Relaxed structures from a DFT study of these cases, among others:
- the reaction GaCl2* + F* + HCl(g) → GaCl3* + HF(g) at a top Ga atom (originally bonded to 3 F and 2 O) on fluorinated β-Ga2O3(010), with 11.6 F per nm²
- the reaction Ga* + 3 F* + 3 SiCl4(g) → Ga vacancy + GaCl3(g) + 3 SiFCl3(g) at a top Ga atom (originally bonded to 3 F and 2 O) on fluorinated β-Ga2O3(010), with 11.6 F per nm²
- a top Ga atom (originally bonded to 3 F and 2 O) carrying 2 Cl (the surface has 2 F fewer) on fluorinated β-Ga2O3(010), with 11.6 F per nm²
- the reaction Ga* + 3 F* + 3 HCl(g) → Ga vacancy + GaCl3(g) + 3 HF(g) at a top Ga atom (originally bonded to 3 F and 2 O) on fluorinated β-Ga2O3(010), with 11.6 F per nm²
- the reaction Ga* + 3 F* → Ga vacancy + GaF3(g) at a top Ga atom (originally bonded to 3 F and 2 O) on fluorinated β-Ga2O3(010), with 11.6 F per nm²
- the reaction GaCl3* → Ga vacancy + GaCl3(g) at a top Ga atom (originally bonded to 3 F and 2 O) on fluorinated β-Ga2O3(010), with 11.6 F per nm²
- a top Ga atom (originally bonded to 3 F and 2 O) carrying 3 Cl (the surface has 3 F fewer) on fluorinated β-Ga2O3(010), with 11.6 F per nm²
- the vacancy left by removing a top Ga atom (originally bonded to 3 F and 2 O) and 3 F on fluorinated β-Ga2O3(010), with 11.6 F per nm²

They can include metastable forms and reference structures, such as a clean host or a free molecule. Learned potentials proposed many of the starting structures, and made any amorphous part.

A slab (Cl3F29Ga48O56), relaxed in r2SCAN+rVV10 with the first 48 atoms held:
136
Lattice="11.595 0 0 -2.9132 11.8541 0 0 0 30" pbc="T T F"
F 0.421 1.846 6.002
F 6.207 1.847 6.006
F 2.45 10.017 6.001
F 8.243 10.016 6
F 1.438 5.93 6.186
F 7.235 5.929 6.186
F 4.337 5.929 6.371
F 10.134 5.93 6.371
Ga 0.072 5.023 7.224
Ga 5.868 5.022 7.224
Ga 2.802 6.839 7.224
Ga 8.6 6.838 7.224
F 1.545 0.019 7.572
F 7.342 0.02 7.572
Ga 1.18 1.976 7.566
Ga 6.975 1.976 7.567
O 1.456 3.825 7.609
F 4.438 3.794 7.647
O 7.253 3.825 7.608
F 10.237 3.793 7.646
O 1.418 8.035 7.608
O 7.216 8.034 7.609
F -1.565 8.067 7.646
F 4.232 8.066 7.645
Ga 1.692 9.885 7.566
Ga 7.489 9.884 7.566
F 1.327 11.842 7.574
F 7.126 11.844 7.573
O 0.003 5.939 8.832
O 2.871 5.923 8.832
O 5.801 5.938 8.832
O 8.669 5.922 8.832
O 2.711 2.022 8.922
O 8.508 2.022 8.923
Ga 2.882 4.02 8.894
Ga 8.68 4.019 8.893
Ga -0.009 7.841 8.893
Ga 5.79 7.84 8.894
O 0.161 9.838 8.921
O 5.959 9.839 8.92
Ga 4.268 1.071 9.055
Ga 10.066 1.071 9.054
O 0.104 1.823 9.086
O 5.9 1.823 9.087
O 2.77 10.037 9.085
O 8.567 10.038 9.085
Ga -1.396 10.79 9.053
Ga 4.402 10.79 9.053
Ga -0.034 4.847 10.327
Ga 5.751 4.866 10.346
Ga 2.91 7.003 10.33
Ga 8.722 7.009 10.326
O 4.147 3.99 10.407
O 9.943 3.979 10.386
O -1.278 7.909 10.379
O 4.517 7.894 10.38
Ga 1.369 1.869 10.538
Ga 7.129 1.87 10.543
O 1.539 3.856 10.452
O 7.33 3.863 10.473
O 1.34 8.013 10.464
O 7.138 8.005 10.484
Ga 1.525 10.012 10.549
O 10.056 0.043 10.571
O 4.271 0.067 10.608
Ga 7.336 9.989 10.566
O -1.393 11.798 10.576
O 4.423 11.808 10.57
O 2.803 2.064 11.943
Ga 8.765 4.101 11.903
O 0.015 5.868 11.872
O 5.851 5.868 11.911
O 2.836 6.006 11.881
O 8.613 6.017 11.887
Ga -0.082 7.779 11.896
Ga 5.684 7.782 11.898
O 0.17 1.939 12.043
O 5.965 1.94 12.049
O 8.586 2.083 11.968
Ga 2.974 4.081 11.956
O 0.106 9.795 11.985
O 5.901 9.773 12
Ga 10.16 1.082 12.085
O 2.706 9.924 12.067
O 8.494 9.912 12.103
Ga -1.484 10.764 12.1
Ga 4.327 10.765 12.082
Ga 4.359 1.055 12.2
O 1.578 3.911 13.399
O 9.993 4.057 13.405
Ga 0.028 4.835 13.404
Ga 5.787 4.83 13.449
Ga 2.866 6.998 13.427
Ga 8.64 7.043 13.411
O 4.492 7.804 13.396
O -1.349 7.851 13.363
Ga 1.443 1.893 13.482
Ga 7.27 1.872 13.483
O 7.394 3.929 13.502
O 4.139 4.133 13.519
O 1.282 7.923 13.481
Ga 1.454 9.986 13.534
O 10.119 0.06 13.611
O 7.109 8.029 13.616
Ga 7.241 10.021 13.593
O -1.438 11.817 13.606
O 4.366 11.807 13.594
O 4.372 0.048 13.778
O 2.81 2.09 14.702
F 5.81 2.109 14.66
F -0.01 2.062 14.842
F 0.049 5.967 14.849
F 2.953 9.617 14.777
O 8.556 2.087 14.88
Ga 8.832 3.977 14.884
F 8.605 5.943 14.871
F 2.934 5.999 14.941
F 5.937 5.961 14.898
Ga -0.211 7.874 14.86
Ga 5.604 7.92 14.906
O 0.158 9.712 14.871
O 5.862 9.826 14.947
F 8.753 9.969 14.986
Ga 2.915 3.945 15.065
Ga 4.347 10.803 15.14
Ga 10.04 1.094 15.157
Ga -1.216 10.856 15.165
Ga 4.273 1.219 15.361
F 1.575 4.184 16.174
F -1.119 7.86 16.355
F 9.5 4.056 16.485
F 4.833 7.812 16.464
F 10.263 0.139 16.584
Cl 6.172 0.003 16.715
Cl 4.416 3.104 16.805
Cl 2.46 0.088 16.884

A slab (Cl3F29Ga48O56), relaxed in r2SCAN+rVV10 with the first 48 atoms held:
136
Lattice="11.595 0 0 -2.9132 11.8541 0 0 0 30" pbc="T T F"
F 0.421 1.846 6.002
F 6.207 1.847 6.006
F 2.45 10.017 6.001
F 8.243 10.016 6
F 1.438 5.93 6.186
F 7.235 5.929 6.186
F 4.337 5.929 6.371
F 10.134 5.93 6.371
Ga 0.072 5.023 7.224
Ga 5.868 5.022 7.224
Ga 2.802 6.839 7.224
Ga 8.6 6.838 7.224
F 1.545 0.019 7.572
F 7.342 0.02 7.572
Ga 1.18 1.976 7.566
Ga 6.975 1.976 7.567
O 1.456 3.825 7.609
F 4.438 3.794 7.647
O 7.253 3.825 7.608
F 10.237 3.793 7.646
O 1.418 8.035 7.608
O 7.216 8.034 7.609
F -1.565 8.067 7.646
F 4.232 8.066 7.645
Ga 1.692 9.885 7.566
Ga 7.489 9.884 7.566
F 1.327 11.842 7.574
F 7.126 11.844 7.573
O 0.003 5.939 8.832
O 2.871 5.923 8.832
O 5.801 5.938 8.832
O 8.669 5.922 8.832
O 2.711 2.022 8.922
O 8.508 2.022 8.923
Ga 2.882 4.02 8.894
Ga 8.68 4.019 8.893
Ga -0.009 7.841 8.893
Ga 5.79 7.84 8.894
O 0.161 9.838 8.921
O 5.959 9.839 8.92
Ga 4.268 1.071 9.055
Ga 10.066 1.071 9.054
O 0.104 1.823 9.086
O 5.9 1.823 9.087
O 2.77 10.037 9.085
O 8.567 10.038 9.085
Ga -1.396 10.79 9.053
Ga 4.402 10.79 9.053
Ga 5.746 4.849 10.335
Ga -0.03 4.863 10.341
Ga 2.913 6.987 10.344
Ga 8.722 7.028 10.309
O 4.136 3.975 10.41
O 9.953 3.986 10.385
O -1.27 7.915 10.378
O 4.513 7.883 10.381
Ga 7.15 1.87 10.524
O 1.53 3.845 10.471
O 7.339 3.867 10.457
O 1.35 8.015 10.48
O 7.128 8 10.466
Ga 7.319 9.985 10.548
O 10.054 0.043 10.568
O 4.268 0.063 10.591
Ga 1.356 1.864 10.555
Ga 1.537 10.008 10.564
O -1.396 11.797 10.58
O 4.42 11.807 10.581
O 8.609 2.095 11.949
Ga 8.773 4.13 11.895
O 5.816 5.842 11.897
O 0.041 5.883 11.891
O 2.804 5.982 11.896
O 8.634 6.039 11.866
Ga -0.08 7.799 11.902
Ga 5.684 7.759 11.9
O 2.792 2.048 11.979
O 5.975 1.969 12.023
Ga 2.962 4.058 11.97
O 0.117 9.804 12
O 5.88 9.775 11.977
Ga 4.375 1.071 12.145
Ga 10.164 1.066 12.087
O 0.173 1.917 12.084
O 8.486 9.892 12.065
O 2.705 9.961 12.09
Ga -1.49 10.745 12.096
Ga 4.327 10.793 12.127
Ga 7.294 1.932 13.433
O 1.563 3.847 13.445
O 7.407 3.991 13.448
O 10.006 4.099 13.403
Ga 0.051 4.844 13.427
Ga 5.754 4.812 13.436
Ga 2.829 6.988 13.436
Ga 8.646 7.072 13.382
O 4.453 7.769 13.375
O -1.338 7.882 13.366
Ga 1.446 1.831 13.532
O 4.114 4.07 13.531
O 1.292 7.984 13.535
O 7.053 7.96 13.517
Ga 7.204 9.956 13.535
O 7.315 0.019 13.629
O 10.109 0.016 13.606
Ga 1.483 10.042 13.586
O -1.464 11.773 13.616
O 4.409 0.114 13.732
F 5.868 2.26 14.636
O 8.551 2.196 14.825
F 0.058 6.013 14.842
F 3.029 9.749 14.787
F 8.682 9.781 14.837
O 2.753 1.99 14.858
Ga 8.838 4.056 14.87
F 5.905 5.936 14.89
F 2.895 5.96 14.935
F 8.602 6.004 14.866
Ga -0.199 7.937 14.867
Ga 5.548 7.884 14.884
O 5.83 9.743 14.86
O 0.154 9.808 14.93
F -0.105 1.921 14.968
Ga 9.896 1.049 15.114
Ga 2.87 3.914 15.11
Ga -1.356 10.8 15.193
Ga 4.489 10.932 15.23
Ga 4.399 1.308 15.256
F 1.462 4.148 16.142
F 8.931 0.01 16.272
F -1.113 7.909 16.356
F 9.444 4.124 16.499
F 4.824 7.777 16.468
Cl 5.848 0.063 16.657
Cl 4.409 3.257 16.758
Cl -1.792 11.753 17.022

A slab (Cl3F29Ga48O56), relaxed in r2SCAN+rVV10 with the first 48 atoms held:
136
Lattice="11.595 0 0 -2.9132 11.8541 0 0 0 30" pbc="T T F"
F 0.421 1.846 6.002
F 6.207 1.847 6.006
F 2.45 10.017 6.001
F 8.243 10.016 6
F 1.438 5.93 6.186
F 7.235 5.929 6.186
F 4.337 5.929 6.371
F 10.134 5.93 6.371
Ga 0.072 5.023 7.224
Ga 5.868 5.022 7.224
Ga 2.802 6.839 7.224
Ga 8.6 6.838 7.224
F 1.545 0.019 7.572
F 7.342 0.02 7.572
Ga 1.18 1.976 7.566
Ga 6.975 1.976 7.567
O 1.456 3.825 7.609
F 4.438 3.794 7.647
O 7.253 3.825 7.608
F 10.237 3.793 7.646
O 1.418 8.035 7.608
O 7.216 8.034 7.609
F -1.565 8.067 7.646
F 4.232 8.066 7.645
Ga 1.692 9.885 7.566
Ga 7.489 9.884 7.566
F 1.327 11.842 7.574
F 7.126 11.844 7.573
O 0.003 5.939 8.832
O 2.871 5.923 8.832
O 5.801 5.938 8.832
O 8.669 5.922 8.832
O 2.711 2.022 8.922
O 8.508 2.022 8.923
Ga 2.882 4.02 8.894
Ga 8.68 4.019 8.893
Ga -0.009 7.841 8.893
Ga 5.79 7.84 8.894
O 0.161 9.838 8.921
O 5.959 9.839 8.92
Ga 4.268 1.071 9.055
Ga 10.066 1.071 9.054
O 0.104 1.823 9.086
O 5.9 1.823 9.087
O 2.77 10.037 9.085
O 8.567 10.038 9.085
Ga -1.396 10.79 9.053
Ga 4.402 10.79 9.053
Ga -0.029 4.856 10.344
Ga 5.75 4.852 10.339
Ga 2.915 7.008 10.32
Ga 8.705 7.019 10.303
O 4.142 3.98 10.404
O 9.953 3.984 10.389
O -1.293 7.918 10.35
O 4.518 7.889 10.379
Ga 1.36 1.862 10.546
O 1.535 3.855 10.455
O 7.331 3.851 10.471
O 1.344 8.031 10.461
O 7.128 8.003 10.465
O 10.053 0.048 10.573
O 4.264 0.079 10.614
Ga 7.127 1.861 10.555
Ga 1.541 10.034 10.568
Ga 7.325 9.996 10.554
O -1.39 11.792 10.586
O 4.417 11.802 10.585
O 8.604 5.999 11.838
Ga -0.094 7.806 11.817
Ga 8.771 4.092 11.899
O 5.835 5.841 11.906
O 0.038 5.901 11.893
O 2.807 6 11.858
Ga 5.695 7.763 11.895
O 0.159 1.935 12.042
O 2.789 2.07 11.965
O 8.597 2.095 11.978
Ga 2.963 4.074 11.95
O 0.103 9.794 12.028
O 5.889 9.768 11.975
Ga 10.154 1.064 12.108
O 5.97 1.941 12.073
O 8.503 9.88 12.069
O 2.702 9.961 12.089
Ga -1.493 10.769 12.123
Ga 4.334 10.784 12.132
Ga 4.354 1.069 12.205
O -1.375 7.814 13.293
O 1.558 3.937 13.395
O 9.984 4.195 13.424
Ga 5.773 4.807 13.449
Ga 2.87 6.97 13.401
Ga 8.602 6.999 13.36
O 4.467 7.782 13.369
Ga 1.403 1.905 13.509
Ga 7.288 1.888 13.523
O 7.399 3.942 13.526
O 4.105 4.158 13.521
Ga 0.039 4.889 13.455
O 1.326 7.983 13.468
O 7.059 7.951 13.508
Ga 7.229 9.941 13.541
Ga 1.492 10.035 13.603
O -1.471 11.818 13.632
O 4.389 11.837 13.641
O 7.209 11.836 13.593
O 4.318 0.055 13.778
Ga -0.153 7.942 14.635
O 2.775 2.09 14.739
F 5.787 2.119 14.681
F -0.137 2.152 14.739
O 8.68 2.12 14.819
F 3.002 9.734 14.794
F 8.804 9.663 14.845
Ga 8.855 3.979 14.9
F 5.923 5.95 14.896
F 2.853 6.022 14.944
F 8.627 6.024 14.894
Ga 5.547 7.886 14.887
O 5.857 9.727 14.866
F -0.055 6.128 14.966
O 0.007 9.69 15.001
Ga 2.888 3.947 15.089
Ga 10.061 0.936 15.191
Ga 4.523 10.939 15.267
Ga -1.454 10.962 15.263
Ga 4.248 1.187 15.387
F 1.414 4.215 16.043
F 8.557 11.85 16.052
F 5.928 11.852 16.277
F 4.823 7.768 16.473
F 9.345 4.186 16.555
Cl 5.95 0.025 16.708
Cl 4.357 3.297 16.768
Cl 2.663 0.042 16.91

A slab (Cl3F29Ga48O56), relaxed in r2SCAN+rVV10 with the first 48 atoms held:
136
Lattice="11.595 0 0 -2.9132 11.8541 0 0 0 30" pbc="T T F"
F 0.421 1.846 6.002
F 6.207 1.847 6.006
F 2.45 10.017 6.001
F 8.243 10.016 6
F 1.438 5.93 6.186
F 7.235 5.929 6.186
F 4.337 5.929 6.371
F 10.134 5.93 6.371
Ga 0.072 5.023 7.224
Ga 5.868 5.022 7.224
Ga 2.802 6.839 7.224
Ga 8.6 6.838 7.224
F 1.545 0.019 7.572
F 7.342 0.02 7.572
Ga 1.18 1.976 7.566
Ga 6.975 1.976 7.567
O 1.456 3.825 7.609
F 4.438 3.794 7.647
O 7.253 3.825 7.608
F 10.237 3.793 7.646
O 1.418 8.035 7.608
O 7.216 8.034 7.609
F -1.565 8.067 7.646
F 4.232 8.066 7.645
Ga 1.692 9.885 7.566
Ga 7.489 9.884 7.566
F 1.327 11.842 7.574
F 7.126 11.844 7.573
O 0.003 5.939 8.832
O 2.871 5.923 8.832
O 5.801 5.938 8.832
O 8.669 5.922 8.832
O 2.711 2.022 8.922
O 8.508 2.022 8.923
Ga 2.882 4.02 8.894
Ga 8.68 4.019 8.893
Ga -0.009 7.841 8.893
Ga 5.79 7.84 8.894
O 0.161 9.838 8.921
O 5.959 9.839 8.92
Ga 4.268 1.071 9.055
Ga 10.066 1.071 9.054
O 0.104 1.823 9.086
O 5.9 1.823 9.087
O 2.77 10.037 9.085
O 8.567 10.038 9.085
Ga -1.396 10.79 9.053
Ga 4.402 10.79 9.053
Ga 5.735 4.847 10.327
Ga -0.032 4.858 10.34
Ga 8.71 7.004 10.323
O 4.129 3.982 10.419
O 9.947 3.981 10.387
Ga 2.913 6.98 10.356
O -1.289 7.9 10.372
O 4.516 7.88 10.378
O 1.531 3.856 10.457
O 7.324 3.861 10.484
O 1.344 7.998 10.464
O 7.136 8.007 10.478
Ga 1.524 10.002 10.537
O 10.044 0.039 10.564
O 4.275 0.059 10.583
Ga 1.349 1.866 10.554
Ga 7.126 1.88 10.564
Ga 7.343 9.987 10.55
O -1.394 11.799 10.583
O 4.422 11.825 10.565
Ga 8.793 4.081 11.912
O 0.024 5.897 11.886
O 5.844 5.875 11.876
O 2.848 5.984 11.921
O 8.629 6.002 11.886
Ga -0.095 7.8 11.878
Ga 5.668 7.789 11.9
O 0.129 1.963 12.036
O 2.785 2.075 11.988
O 8.568 2.094 12.004
Ga 2.934 4.071 11.988
O 0.106 9.776 11.957
O 5.894 9.785 11.98
O 2.773 9.874 12.012
Ga 4.344 1.06 12.147
Ga 10.136 1.091 12.065
O 5.962 1.927 12.088
O 8.507 9.916 12.086
Ga -1.469 10.783 12.139
Ga 4.34 10.809 12.089
O 1.551 3.884 13.404
O 4.28 3.96 13.446
O 10.021 4.097 13.42
Ga 0.064 4.897 13.442
Ga 5.841 4.874 13.397
Ga 8.654 7.044 13.391
O 4.459 7.8 13.399
O -1.356 7.912 13.375
Ga 1.384 1.989 13.516
O 7.404 3.915 13.546
Ga 2.849 6.932 13.509
O 1.291 7.96 13.507
O 7.081 7.968 13.524
Ga 1.588 9.92 13.479
Ga 7.222 9.986 13.51
O 1.423 0.039 13.593
O 10.095 0.044 13.581
Ga 7.183 1.885 13.581
O 1.385 11.807 13.601
O 4.343 11.826 13.621
Ga -0.209 8.096 14.83
Ga -0.096 11.743 14.816
O 2.732 1.787 14.923
F -0.064 2.106 14.909
F 5.721 2.119 14.851
O 8.562 2.097 14.927
Ga 8.867 3.987 14.887
F 5.921 5.949 14.878
F 8.597 5.965 14.872
F 0.002 6.087 14.867
Ga 5.591 7.897 14.884
F 3.002 9.745 14.887
O 5.936 9.776 14.894
F 8.654 9.827 14.929
O 0.287 9.902 14.87
Ga 4.032 3.039 15.04
F 2.834 5.971 14.971
Ga 10.024 1.067 15.1
Ga 4.477 10.819 15.175
F 7.583 11.804 16.429
F 4.328 3.859 16.525
F 9.611 4.112 16.458
F 4.907 7.833 16.483
F 4.409 11.778 16.61
Ga 8.824 10.152 16.736
Cl -1.318 8.055 16.753
Cl -1.109 11.59 17.034
Cl 7.542 9.36 18.187
